Relaxed structures from a DFT study of Sn on In's site at the coherent twin boundary on (111) in InAs (F-43m)

They can include metastable forms and reference structures, such as a clean host or a free molecule. Learned potentials proposed many of the starting structures, and made any amorphous part.

A guest at one site (As120In119Sn, charge +1), relaxed in r2SCAN:
240
Lattice="12.9594 -7.4821 0 0 14.9643 0 0 0 35.287" pbc="T T T"
As 6.486 -3.746 2.631
As 10.806 -3.745 2.645
As 4.331 -0.007 2.625
As 8.646 -0.003 2.631
As 6.474 3.737 2.645
As 10.794 3.737 2.631
As 2.16 3.753 2.624
As -0.001 7.489 2.631
As 4.321 7.489 2.631
As 8.633 7.479 2.631
As 12.948 7.476 2.625
As 2.16 11.229 2.645
In 6.493 -1.254 3.504
In 2.16 -1.229 3.481
In 10.807 -1.246 3.512
In 0.016 2.485 3.482
In 4.305 2.485 3.481
In 8.637 2.488 3.513
In 12.956 2.5 3.512
In 2.161 6.249 3.504
In 6.473 6.236 3.512
In 10.787 6.228 3.504
In 4.324 9.981 3.513
In 8.643 9.97 3.513
As 8.651 -4.992 6.16
As 6.494 -1.255 6.151
As 10.808 -1.254 6.16
As 2.16 -1.244 6.161
As 0.004 2.492 6.162
As 4.317 2.492 6.161
As 8.629 2.49 6.16
As 6.471 6.228 6.16
As 10.786 6.227 6.152
As 2.16 6.251 6.151
As 0.002 9.987 6.159
As 4.318 9.987 6.16
Sn 2.161 1.247 7.046
In 4.353 -2.492 7.07
In 8.652 -2.5 7.06
In 6.495 1.218 7.07
In 10.8 1.248 7.052
In 0.018 5.017 7.07
In 4.303 5.016 7.071
In 8.629 4.982 7.059
In 12.927 4.989 7.072
In 2.161 8.743 7.059
In 6.48 8.729 7.052
In 10.785 8.7 7.071
As 4.331 -2.499 9.713
As 8.641 -2.495 9.708
As 2.16 1.248 9.696
As 6.49 1.24 9.713
As 10.8 1.247 9.702
As 0.002 5.001 9.713
As 4.319 5.001 9.714
As 8.638 4.987 9.708
As 12.948 4.983 9.714
As 2.16 8.732 9.708
As 6.48 8.73 9.702
As 10.79 8.722 9.713
In 12.93 -4.971 10.582
In 6.487 -1.251 10.607
In 10.793 -1.24 10.598
In 4.349 2.511 10.582
In 8.649 2.497 10.598
In 12.957 2.485 10.598
In 2.16 6.244 10.607
In 6.487 6.242 10.598
In 10.792 6.231 10.607
In 4.322 9.967 10.597
In 8.631 9.979 10.598
In 2.16 13.684 10.581
As 8.641 -4.99 13.235
As 2.161 -1.237 13.219
As 6.484 -1.248 13.241
As 10.803 -1.246 13.235
As 0.009 2.49 13.219
As 4.313 2.49 13.219
As 8.639 2.492 13.234
As 2.161 6.241 13.241
As 6.478 6.236 13.235
As 10.796 6.234 13.241
As -0.001 9.979 13.235
As 4.322 9.979 13.234
In 6.482 -3.743 14.122
In 10.804 -3.743 14.11
In 4.323 -0.001 14.115
In 8.644 0 14.122
In 2.16 3.745 14.115
In 6.476 3.74 14.11
In 10.797 3.739 14.123
In -0.001 7.486 14.123
In 4.321 7.486 14.122
In 8.637 7.482 14.123
In 12.957 7.481 14.115
In 2.16 11.228 14.11
As 6.481 -3.741 16.761
As 10.804 -3.743 16.751
As 0.002 0.001 16.754
As 4.319 0.001 16.754
As 8.641 0 16.761
As 2.161 3.741 16.754
As 6.477 3.739 16.751
As 10.799 3.741 16.761
As 0.001 7.484 16.761
As 4.32 7.484 16.761
As 8.639 7.482 16.761
As 2.161 11.228 16.751
In 10.8 -6.235 17.639
In 4.32 -2.493 17.639
In 8.644 -2.496 17.639
In 2.16 1.248 17.639
In 6.479 1.247 17.639
In 10.8 1.247 17.644
In 0.001 4.988 17.639
In 4.32 4.988 17.639
In 8.636 4.986 17.639
In 2.16 8.734 17.639
In 6.48 8.73 17.644
In 0 12.471 17.639
As 10.801 -6.235 20.281
As 4.32 -2.493 20.281
As 8.642 -2.495 20.281
As 2.16 1.247 20.281
As 6.479 1.247 20.281
As 10.8 1.247 20.285
As 0.001 4.988 20.281
As 4.32 4.988 20.281
As 8.638 4.987 20.281
As 2.16 8.732 20.281
As 6.48 8.729 20.285
As 0 12.471 20.281
In 8.641 -4.989 21.163
In 2.16 -1.247 21.162
In 6.481 -1.248 21.16
In 10.8 -1.248 21.163
In 0 2.494 21.163
In 4.319 2.494 21.162
In 8.638 2.493 21.163
In 2.16 6.236 21.16
In 6.479 6.235 21.163
In 10.798 6.234 21.161
In 0 9.977 21.163
In 4.319 9.977 21.163
As 8.64 -4.989 23.806
As 2.16 -1.247 23.805
As 6.48 -1.248 23.804
As 10.8 -1.248 23.806
As 0 2.493 23.805
As 4.319 2.494 23.805
As 8.639 2.493 23.806
As 2.16 6.235 23.804
As 6.479 6.234 23.806
As 10.799 6.235 23.804
As 0 9.976 23.806
As 4.32 9.976 23.806
In 6.48 -3.741 24.689
In 10.8 -3.742 24.69
In 4.32 -0.001 24.69
In 8.639 -0.001 24.689
In 2.159 3.741 24.69
In 6.479 3.74 24.69
In 10.799 3.741 24.689
In 0 7.482 24.689
In 4.319 7.482 24.689
In 8.639 7.481 24.689
In 2.159 11.223 24.689
In -0.001 14.963 24.69
As 6.48 -3.741 27.344
As 10.8 -3.742 27.344
As -0.001 -0.001 27.345
As 4.321 -0.001 27.345
As 8.64 -0.001 27.344
As 2.16 3.741 27.345
As 6.479 3.74 27.344
As 10.799 3.741 27.344
As 0 7.482 27.344
As 4.319 7.481 27.344
As 8.64 7.481 27.344
As 2.16 11.223 27.344
In 8.64 -4.988 28.22
In 2.16 -1.247 28.22
In 6.481 -1.247 28.223
In 10.8 -1.248 28.22
In 0.001 2.494 28.221
In 4.32 2.494 28.221
In 8.64 2.494 28.22
In 2.16 6.235 28.222
In 6.48 6.235 28.22
In 10.799 6.234 28.223
In 0.001 9.976 28.22
In 4.32 9.976 28.22
As 8.639 -4.989 30.867
As 2.16 -1.248 30.868
As 6.481 -1.249 30.871
As 10.799 -1.247 30.867
As -0.001 2.493 30.868
As 4.32 2.494 30.868
As 8.639 2.493 30.867
As 2.16 6.236 30.87
As 6.479 6.234 30.867
As 10.798 6.233 30.871
As 0 9.975 30.867
As 4.32 9.975 30.867
In 10.799 -6.235 31.743
In 4.32 -2.495 31.742
In 8.643 -2.496 31.745
In 2.16 1.246 31.74
In 6.481 1.247 31.742
In 10.8 1.247 31.741
In 0 4.988 31.742
In 4.32 4.988 31.742
In 8.637 4.986 31.745
In 2.16 8.732 31.745
In 6.48 8.728 31.741
In 0 12.469 31.742
As 8.645 -2.498 34.397
As 12.958 -2.492 34.393
As 2.16 1.246 34.391
As 6.483 1.246 34.393
As 10.8 1.247 34.391
As 4.321 4.99 34.393
As 8.634 4.985 34.397
As 12.958 4.985 34.393
As 2.16 8.735 34.396
As 6.48 8.728 34.391
As 10.796 8.728 34.393
As 4.322 12.467 34.393
In 6.484 -3.743 35.267
In 10.805 -3.744 35.275
In 4.322 -0.002 35.256
In 8.643 -0.002 35.267
In 2.16 3.743 35.256
In 6.475 3.737 35.275
In 10.796 3.739 35.267
In 0.001 7.485 35.267
In 4.319 7.486 35.267
In 8.637 7.479 35.267
In 12.958 7.481 35.257
In 2.16 11.229 35.275

A guest at one site (As120In119Sn, charge +1), relaxed in r2SCAN:
240
Lattice="12.9594 -7.4821 0 0 14.9643 0 0 0 35.287" pbc="T T T"
As 12.958 -7.483 2.632
As 6.48 -3.739 2.636
As 10.8 -3.742 2.635
As 4.319 -0.005 2.629
As 8.64 0 2.632
As 2.155 3.744 2.629
As 6.483 3.744 2.629
As 10.798 3.74 2.636
As 0.001 7.482 2.635
As 4.319 7.484 2.632
As 8.638 7.482 2.636
As 2.159 11.225 2.636
In 8.64 -4.988 3.51
In 2.158 -1.245 3.509
In 6.481 -1.245 3.508
In 10.8 -1.247 3.507
In 0 2.492 3.508
In 4.32 2.494 3.477
In 8.639 2.492 3.508
In 2.162 6.236 3.508
In 6.477 6.237 3.508
In 10.798 6.235 3.507
In 0 9.977 3.51
In 4.32 9.978 3.507
As 4.319 2.494 6.133
As 8.639 -4.987 6.16
As 2.158 -1.247 6.163
As 6.48 -1.247 6.162
As 10.799 -1.246 6.157
As -0.001 2.494 6.162
As 8.64 2.494 6.162
As 2.16 6.237 6.162
As 6.479 6.237 6.162
As 10.8 6.236 6.157
As 0 9.976 6.16
As 4.32 9.976 6.157
In 8.642 -2.494 7.042
In 12.958 -2.493 7.035
In 10.801 1.246 7.042
In 2.17 1.253 7.014
In 6.47 1.253 7.015
In 4.32 4.977 7.014
In 8.642 4.99 7.035
In 12.956 4.988 7.042
In 2.161 8.732 7.042
In 6.479 8.733 7.042
In 10.798 8.728 7.042
In 4.32 12.469 7.035
As 10.81 -6.232 9.7
As 8.632 -2.486 9.699
As 12.946 -2.485 9.693
As 2.165 1.25 9.705
As 6.474 1.25 9.705
As 10.789 1.25 9.7
As 4.32 4.982 9.704
As 8.653 4.997 9.693
As 2.163 8.719 9.7
As 6.477 8.719 9.7
As 0.008 12.478 9.699
As 4.32 12.455 9.693
In 8.639 -4.988 10.585
In 12.943 -4.959 10.604
In 6.462 -1.275 10.604
In 10.788 -1.241 10.594
Sn 4.319 2.494 10.587
In 8.655 2.523 10.604
In 2.128 6.234 10.604
In 6.512 6.235 10.604
In 10.811 6.242 10.594
In 0 9.976 10.585
In 4.319 9.963 10.594
In 2.176 13.689 10.605
As 8.64 -4.988 13.227
As 12.95 -4.993 13.237
As 6.49 -1.253 13.237
As 10.802 -1.248 13.233
As 4.321 2.494 13.225
As 8.651 2.489 13.237
As 2.16 6.247 13.237
As 6.481 6.247 13.237
As 10.798 6.234 13.233
As 0.001 9.977 13.227
As 4.321 9.978 13.233
As 2.151 13.711 13.237
In 10.791 -3.738 14.123
In 4.32 -0.035 14.11
In 8.648 -0.005 14.127
In 12.953 0.007 14.123
In 10.809 3.744 14.124
In 2.13 3.759 14.11
In 6.512 3.759 14.11
In 4.32 7.491 14.126
In 8.647 7.489 14.123
In 12.952 7.478 14.126
In 2.158 11.214 14.124
In 6.482 11.214 14.124
As 4.321 0.009 16.748
As 2.169 3.736 16.748
As 6.473 3.736 16.748
As 6.482 -3.74 16.761
As 10.801 -3.743 16.761
As 8.644 -0.002 16.763
As 10.8 3.739 16.761
As 0.003 7.482 16.761
As 4.321 7.485 16.763
As 8.638 7.482 16.761
As 12.958 7.48 16.763
As 2.159 11.225 16.761
In 4.32 -2.49 17.637
In 8.642 -2.496 17.648
In 2.157 1.245 17.642
In 6.484 1.244 17.642
In 10.803 1.246 17.648
In 0.004 4.986 17.637
In 4.32 4.992 17.642
In 8.637 4.986 17.637
In 12.958 4.986 17.648
In 2.16 8.731 17.648
In 6.481 8.731 17.648
In 10.798 8.728 17.648
As 10.799 -6.236 20.287
As 4.32 -2.49 20.278
As 8.641 -2.495 20.287
As 2.161 1.247 20.282
As 6.48 1.247 20.281
As 10.801 1.246 20.287
As 0.004 4.986 20.278
As 4.321 4.987 20.281
As 8.637 4.986 20.278
As 2.161 8.73 20.287
As 6.48 8.73 20.287
As 0 12.47 20.287
In 8.64 -4.989 21.169
In 2.16 -1.247 21.166
In 6.48 -1.247 21.166
In 10.803 -1.25 21.165
In 0.001 2.493 21.166
In 4.32 2.493 21.165
In 8.64 2.493 21.166
In 2.161 6.234 21.166
In 6.48 6.234 21.166
In 10.796 6.233 21.165
In 0 9.976 21.169
In 4.32 9.979 21.165
As 8.64 -4.989 23.809
As 2.16 -1.247 23.806
As 6.48 -1.247 23.806
As 10.801 -1.249 23.806
As 0.001 2.493 23.806
As 4.32 2.493 23.806
As 8.639 2.493 23.806
As 2.16 6.234 23.806
As 6.479 6.234 23.806
As 10.798 6.233 23.806
As 0 9.975 23.809
As 4.32 9.978 23.806
In 6.479 -3.741 24.694
In 10.8 -3.742 24.694
In 4.32 -0.001 24.693
In 8.64 -0.002 24.692
In 2.16 3.74 24.693
In 6.479 3.74 24.693
In 10.798 3.74 24.694
In 0 7.481 24.694
In 4.319 7.482 24.691
In 8.638 7.481 24.694
In 12.958 7.481 24.692
In 2.159 11.223 24.694
As 6.48 -3.741 27.346
As 10.8 -3.742 27.346
As 0 -0.001 27.344
As 4.32 -0.001 27.346
As 8.64 -0.001 27.344
As 2.16 3.741 27.346
As 6.48 3.741 27.346
As 10.799 3.741 27.346
As 0 7.481 27.346
As 4.32 7.482 27.344
As 8.64 7.482 27.346
As 2.16 11.223 27.346
In 8.64 -4.988 28.224
In 2.16 -1.247 28.224
In 6.48 -1.247 28.224
In 10.799 -1.247 28.224
In 0 2.494 28.224
In 4.32 2.494 28.224
In 8.64 2.493 28.224
In 2.16 6.235 28.224
In 6.48 6.235 28.224
In 10.8 6.235 28.224
In 0 9.976 28.224
In 4.32 9.976 28.224
As 8.639 -4.988 30.87
As 2.159 -1.248 30.869
As 6.479 -1.248 30.869
As 10.798 -1.247 30.869
As -0.001 2.493 30.869
As 4.319 2.494 30.869
As 8.639 2.494 30.869
As 2.159 6.235 30.869
As 6.479 6.235 30.869
As 10.8 6.235 30.869
As -0.001 9.976 30.87
As 4.319 9.975 30.869
In 10.799 -6.235 31.747
In 4.32 -2.495 31.745
In 8.64 -2.494 31.747
In 2.16 1.247 31.745
In 6.479 1.247 31.745
In 10.799 1.247 31.747
In -0.001 4.988 31.745
In 4.32 4.988 31.745
In 8.64 4.988 31.745
In 2.16 8.729 31.747
In 6.48 8.729 31.747
In 0 12.47 31.747
As 10.798 -6.235 34.395
As 8.64 -2.495 34.396
As 12.957 -2.493 34.393
As 2.159 1.247 34.393
As 6.479 1.247 34.394
As 10.8 1.247 34.395
As 4.319 4.988 34.393
As 8.641 4.989 34.393
As 12.958 4.987 34.396
As 2.159 8.73 34.395
As 6.479 8.73 34.396
As 4.319 12.468 34.393
In 6.48 -3.74 35.272
In 10.8 -3.742 35.272
In 0 0 35.269
In 4.319 -0.002 35.265
In 8.639 0 35.269
In 2.158 3.742 35.265
In 6.481 3.742 35.265
In 10.799 3.74 35.272
In 0.001 7.482 35.272
In 4.32 7.482 35.269
In 8.638 7.482 35.272
In 2.159 11.224 35.272

A guest at one site (As120In119Sn, charge +1), relaxed in r2SCAN:
240
Lattice="12.9594 -7.4821 0 0 14.9643 0 0 0 35.287" pbc="T T T"
As 6.479 -3.731 2.634
As 10.809 -3.745 2.634
As 4.32 0.004 2.638
As 8.654 -0.008 2.627
As 2.164 3.739 2.638
As 6.477 3.739 2.638
As 10.791 3.737 2.633
As 0.008 7.476 2.634
As 4.32 7.498 2.627
As 8.632 7.476 2.633
As 12.947 7.474 2.627
As 2.162 11.233 2.633
In 8.641 -4.988 3.523
In 12.944 -5.016 3.539
In 10.812 -1.254 3.526
In 6.513 -1.247 3.539
Sn 4.321 2.494 3.522
In 8.657 2.466 3.539
In 10.788 6.228 3.526
In 2.177 6.263 3.539
In 6.464 6.263 3.539
In 0.001 9.976 3.523
In 4.321 9.99 3.526
In 2.128 13.717 3.539
As 8.64 -4.988 6.163
As 12.95 -4.983 6.171
As 6.482 -1.258 6.171
As 10.799 -1.246 6.165
As 4.321 2.494 6.16
As 8.651 2.499 6.171
As 2.152 6.242 6.171
As 6.49 6.242 6.171
As 10.801 6.236 6.165
As 0.001 9.976 6.163
As 4.321 9.975 6.165
As 2.16 13.706 6.171
In 2.13 1.23 7.05
In 6.512 1.229 7.05
In 4.321 5.024 7.05
In 8.649 -2.499 7.064
In 12.953 -2.49 7.066
In 10.81 1.243 7.064
In 8.648 4.993 7.066
In 12.952 4.983 7.064
In 2.16 8.74 7.064
In 6.482 8.739 7.064
In 10.792 8.725 7.064
In 4.321 12.462 7.066
As 10.8 -6.236 9.71
As 4.32 -2.495 9.71
As 8.641 -2.494 9.71
As 10.801 1.247 9.71
As 2.166 1.25 9.696
As 6.475 1.25 9.697
As 0 4.989 9.71
As 4.32 4.982 9.697
As 8.641 4.989 9.71
As 2.161 8.73 9.71
As 6.48 8.73 9.71
As 0 12.47 9.71
In 8.64 -4.988 10.596
In 2.16 -1.246 10.588
In 6.48 -1.246 10.588
In 10.799 -1.247 10.596
In 0.001 2.493 10.588
In 4.32 2.494 10.595
In 8.639 2.493 10.588
In 2.161 6.235 10.588
In 6.479 6.235 10.588
In 10.801 6.235 10.596
In 0 9.976 10.596
In 4.32 9.975 10.596
As 8.64 -4.988 13.234
As 2.16 -1.244 13.228
As 6.481 -1.244 13.228
As 10.801 -1.247 13.233
As 0.002 2.493 13.228
As 4.321 2.494 13.231
As 8.639 2.493 13.228
As 2.163 6.235 13.228
As 6.478 6.235 13.228
As 10.799 6.235 13.233
As 0.001 9.976 13.234
As 4.321 9.977 13.233
In 6.48 -3.739 14.113
In 10.802 -3.742 14.113
In 0 0 14.114
In 4.32 -0.001 14.112
In 8.641 0 14.114
In 2.159 3.742 14.113
In 6.481 3.742 14.112
In 10.798 3.74 14.113
In 0.002 7.481 14.113
In 4.32 7.483 14.114
In 8.638 7.481 14.113
In 2.16 11.225 14.113
As 6.48 -3.74 16.755
As 10.801 -3.741 16.755
As 0 0 16.756
As 4.32 0 16.754
As 8.64 0 16.756
As 2.161 3.741 16.754
As 6.48 3.741 16.754
As 10.799 3.741 16.755
As 0.002 7.482 16.755
As 4.32 7.482 16.756
As 8.639 7.482 16.755
As 2.16 11.225 16.755
In 10.799 -6.236 17.636
In 4.32 -2.493 17.637
In 8.64 -2.494 17.636
In 2.16 1.247 17.636
In 6.48 1.247 17.636
In 10.8 1.247 17.636
In 0.001 4.988 17.637
In 4.32 4.988 17.636
In 8.639 4.988 17.637
In 2.16 8.73 17.636
In 6.48 8.73 17.636
In -0.001 12.47 17.636
As 10.799 -6.235 20.28
As 4.32 -2.494 20.281
As 8.64 -2.494 20.28
As 2.16 1.247 20.28
As 6.48 1.247 20.28
As 10.8 1.247 20.28
As 0 4.988 20.281
As 4.32 4.988 20.28
As 8.639 4.988 20.281
As 2.16 8.729 20.28
As 6.48 8.73 20.28
As 0 12.47 20.279
In 8.639 -4.988 21.159
In 2.159 -1.247 21.159
In 6.48 -1.247 21.158
In 10.799 -1.247 21.158
In -0.001 2.493 21.159
In 4.319 2.494 21.159
In 8.639 2.493 21.159
In 2.16 6.235 21.159
In 6.479 6.235 21.159
In 10.799 6.235 21.158
In 0 9.976 21.159
In 4.319 9.976 21.158
As 8.639 -4.988 23.803
As 2.159 -1.247 23.804
As 6.48 -1.247 23.804
As 10.799 -1.247 23.803
As -0.001 2.493 23.804
As 4.319 2.494 23.804
As 8.639 2.493 23.804
As 2.16 6.235 23.804
As 6.479 6.235 23.804
As 10.799 6.235 23.803
As -0.001 9.976 23.803
As 4.319 9.976 23.803
In 6.479 -3.741 24.685
In 10.799 -3.741 24.685
In 4.319 -0.001 24.685
In 8.639 -0.001 24.688
In 2.159 3.741 24.685
In 6.479 3.741 24.685
In 10.798 3.741 24.685
In -0.001 7.481 24.685
In 4.319 7.482 24.688
In 8.639 7.481 24.685
In 12.958 7.481 24.688
In 2.159 11.223 24.685
As 6.479 -3.741 27.342
As 10.799 -3.741 27.342
As 4.319 -0.001 27.342
As 8.641 -0.001 27.346
As 2.159 3.741 27.342
As 6.48 3.741 27.342
As 10.799 3.741 27.342
As -0.001 7.482 27.342
As 4.319 7.484 27.346
As 8.64 7.482 27.342
As 12.958 7.481 27.346
As 2.16 11.223 27.342
In 8.64 -4.988 28.216
In 2.16 -1.248 28.217
In 6.48 -1.248 28.217
In 10.802 -1.248 28.22
In -0.001 2.495 28.217
In 4.32 2.494 28.214
In 8.64 2.495 28.217
In 2.159 6.236 28.217
In 6.481 6.236 28.217
In 10.797 6.234 28.22
In 0 9.976 28.216
In 4.32 9.979 28.22
As 8.639 -4.988 30.864
As 12.956 -4.988 30.867
As 10.804 -1.25 30.87
As 6.481 -1.25 30.867
As 4.319 2.494 30.864
As 8.642 2.494 30.867
As 2.158 6.237 30.867
As 6.481 6.237 30.866
As 10.794 6.232 30.87
As 0 9.976 30.865
As 4.319 9.982 30.87
As 2.158 13.714 30.867
In 4.32 -2.488 31.748
In 8.643 -2.495 31.74
In 2.158 1.246 31.729
In 6.481 1.246 31.729
In 10.802 1.245 31.74
In 0.005 4.985 31.749
In 4.32 4.99 31.729
In 8.635 4.985 31.748
In 12.956 4.987 31.74
In 2.16 8.732 31.74
In 6.479 8.732 31.74
In 10.797 8.727 31.74
As 4.32 -2.487 34.405
As 8.645 -2.498 34.391
As 2.15 1.241 34.384
As 6.49 1.241 34.384
As 10.805 1.244 34.391
As 0.006 4.985 34.406
As 4.32 5 34.384
As 8.634 4.985 34.405
As 12.954 4.984 34.391
As 2.159 8.735 34.391
As 6.48 8.735 34.391
As 10.794 8.726 34.391
In 4.32 0.018 35.243
In 2.176 3.732 35.243
In 6.464 3.732 35.243
In 6.484 -3.736 35.272
In 10.802 -3.747 35.272
In 8.651 -0.006 35.265
In 10.798 3.735 35.272
In 0.007 7.483 35.272
In 4.32 7.495 35.265
In 8.633 7.483 35.272
In 12.948 7.476 35.265
In 2.156 11.228 35.272

A guest at one site (As120In119Sn, charge +1), relaxed in r2SCAN:
240
Lattice="12.9594 -7.4821 0 0 14.9643 0 0 0 35.287" pbc="T T T"
As 6.479 -3.741 2.634
As 10.799 -3.741 2.633
As 0 0 2.633
As 4.321 0 2.634
As 8.64 0 2.638
As 2.161 3.742 2.633
As 6.481 3.742 2.634
As 10.799 3.74 2.633
As 0 7.481 2.634
As 4.32 7.482 2.639
As 8.639 7.482 2.633
As 2.16 11.222 2.634
In 8.639 -4.987 3.508
In 2.161 -1.247 3.505
In 6.479 -1.247 3.512
In 10.801 -1.248 3.511
In 0 2.495 3.505
In 4.321 2.495 3.508
In 8.64 2.495 3.512
In 2.159 6.235 3.512
In 6.481 6.235 3.512
In 10.799 6.235 3.505
In 0 9.975 3.508
In 4.32 9.978 3.512
As 8.637 -4.987 6.157
As 2.16 -1.247 6.156
As 6.477 -1.247 6.162
As 10.802 -1.249 6.161
As 0 2.495 6.155
As 4.323 2.496 6.157
As 8.641 2.497 6.162
As 2.158 6.233 6.162
As 6.483 6.235 6.162
As 10.8 6.235 6.155
As 0 9.973 6.157
As 4.319 9.979 6.162
In 10.799 -6.234 7.027
In 4.317 -2.492 7.046
In 8.639 -2.493 7.038
In 2.162 1.248 7.027
In 6.482 1.248 7.038
In 10.8 1.245 7.038
In 0.001 4.984 7.045
In 4.322 4.99 7.038
In 8.644 4.991 7.045
In 2.161 8.728 7.038
In 6.479 8.73 7.038
In 0.001 12.469 7.027
As 10.789 -6.229 9.691
As 4.314 -2.491 9.712
As 8.634 -2.491 9.697
As 10.8 1.24 9.697
As 2.171 1.253 9.691
As 6.485 1.25 9.698
As 0 4.981 9.712
As 4.325 4.991 9.698
As 8.646 4.991 9.712
As 2.16 8.722 9.698
As 6.474 8.732 9.697
As 0 12.458 9.691
In 2.144 -1.239 10.548
In 0 2.476 10.548
In 10.815 6.244 10.548
In 8.627 -4.982 10.571
In 10.795 -1.252 10.578
In 6.477 -1.241 10.578
In 4.331 2.5 10.571
In 8.646 2.493 10.578
In 2.164 6.23 10.578
In 6.482 6.241 10.577
In 0 9.963 10.571
In 4.313 9.975 10.578
As 8.626 -4.98 13.219
As 10.801 -1.257 13.225
As 2.157 -1.245 13.228
As 6.471 -1.243 13.225
As 0 2.49 13.228
As 4.333 2.502 13.219
As 8.648 2.501 13.225
As 2.159 6.225 13.225
As 6.489 6.239 13.225
As 10.803 6.237 13.228
As 0 9.961 13.219
As 4.312 9.982 13.225
In 6.468 -3.735 14.118
In 10.767 -3.741 14.13
Sn 0 0 14.111
In 4.336 0.027 14.13
In 8.639 0 14.113
In 2.191 3.74 14.13
In 6.491 3.748 14.118
In 10.815 3.713 14.13
In 0 7.468 14.118
In 4.32 7.482 14.113
In 8.623 7.51 14.13
In 2.144 11.195 14.13
As 6.481 -3.742 16.758
As 10.799 -3.73 16.764
As 0 0 16.751
As 4.329 -0.005 16.764
As 8.64 0 16.755
As 6.478 3.74 16.758
As 10.79 3.735 16.764
As 2.16 3.752 16.764
As 0 7.483 16.758
As 4.32 7.482 16.755
As 8.63 7.477 16.764
As 2.169 11.217 16.764
In 10.769 -6.218 17.637
In 2.19 1.264 17.638
In 0 12.435 17.637
In 4.327 -2.499 17.654
In 8.632 -2.488 17.65
In 10.798 1.237 17.65
In 6.488 1.25 17.65
In 0 4.996 17.653
In 4.327 4.994 17.65
In 8.632 4.984 17.653
In 2.161 8.719 17.65
In 6.471 8.732 17.65
As 10.807 -6.24 20.275
As 4.322 -2.496 20.29
As 8.641 -2.494 20.288
As 2.152 1.242 20.276
As 6.479 1.245 20.288
As 10.798 1.248 20.288
As 0 4.991 20.29
As 4.318 4.988 20.288
As 8.637 4.986 20.29
As 2.161 8.73 20.288
As 6.48 8.727 20.288
As 0 12.479 20.275
In 8.642 -4.99 21.164
In 2.163 -1.249 21.169
In 6.481 -1.248 21.174
In 10.799 -1.245 21.174
In -0.001 2.497 21.169
In 4.316 2.492 21.164
In 8.637 2.492 21.174
In 2.16 6.237 21.174
In 6.477 6.234 21.174
In 10.796 6.233 21.169
In 0 9.979 21.164
In 4.321 9.974 21.174
As 8.643 -4.991 23.804
As 2.159 -1.247 23.807
As 6.48 -1.248 23.812
As 10.799 -1.247 23.811
As -0.001 2.493 23.807
As 4.316 2.492 23.804
As 8.638 2.493 23.812
As 2.159 6.235 23.812
As 6.479 6.234 23.811
As 10.8 6.235 23.807
As 0 9.98 23.804
As 4.32 9.975 23.812
In 6.482 -3.743 24.696
In 10.799 -3.742 24.697
In -0.001 -0.001 24.697
In 4.319 -0.001 24.697
In 8.639 -0.001 24.7
In 2.158 3.74 24.697
In 6.476 3.739 24.696
In 10.798 3.741 24.697
In -0.001 7.485 24.696
In 4.319 7.481 24.7
In 8.639 7.481 24.697
In 2.159 11.223 24.697
As 6.481 -3.742 27.347
As 10.799 -3.742 27.347
As 0 0 27.347
As 4.319 0 27.347
As 8.639 0 27.349
As 2.159 3.741 27.347
As 6.478 3.74 27.347
As 10.799 3.741 27.347
As 0 7.483 27.347
As 4.319 7.482 27.349
As 8.64 7.482 27.347
As 2.159 11.223 27.347
In 8.64 -4.988 28.229
In 2.16 -1.247 28.228
In 6.479 -1.248 28.228
In 10.8 -1.247 28.228
In 0 2.494 28.228
In 4.319 2.494 28.229
In 8.639 2.494 28.228
In 2.159 6.235 28.228
In 6.48 6.234 28.228
In 10.8 6.235 28.228
In 0 9.977 28.229
In 4.32 9.977 28.228
As 8.639 -4.988 30.872
As 2.159 -1.247 30.871
As 6.479 -1.247 30.871
As 10.799 -1.248 30.871
As 0 2.494 30.871
As 4.319 2.494 30.872
As 8.639 2.494 30.871
As 2.159 6.235 30.871
As 6.479 6.235 30.871
As 10.799 6.235 30.871
As -0.001 9.975 30.872
As 4.319 9.976 30.871
In 10.799 -6.235 31.749
In 4.319 -2.494 31.75
In 8.639 -2.494 31.75
In 2.16 1.247 31.75
In 10.799 1.246 31.75
In 0 4.988 31.75
In 8.64 4.988 31.75
In 6.479 8.729 31.75
In 0 12.47 31.75
In 6.48 1.247 31.75
In 4.32 4.989 31.75
In 2.16 8.729 31.75
As 10.799 -6.235 34.395
As 4.319 -2.494 34.396
As 8.639 -2.494 34.396
As 2.16 1.247 34.396
As 6.48 1.247 34.396
As 10.799 1.246 34.396
As 0 4.988 34.395
As 4.32 4.989 34.396
As 8.64 4.988 34.395
As 2.16 8.728 34.396
As 6.479 8.729 34.396
As 0 12.47 34.396
In 6.479 -3.741 35.273
In 10.799 -3.741 35.272
In 0 0 35.272
In 4.32 0 35.272
In 8.64 0 35.276
In 2.16 3.741 35.272
In 6.48 3.741 35.273
In 10.8 3.741 35.272
In 0 7.482 35.273
In 4.32 7.482 35.276
In 8.639 7.482 35.272
In 2.16 11.223 35.272
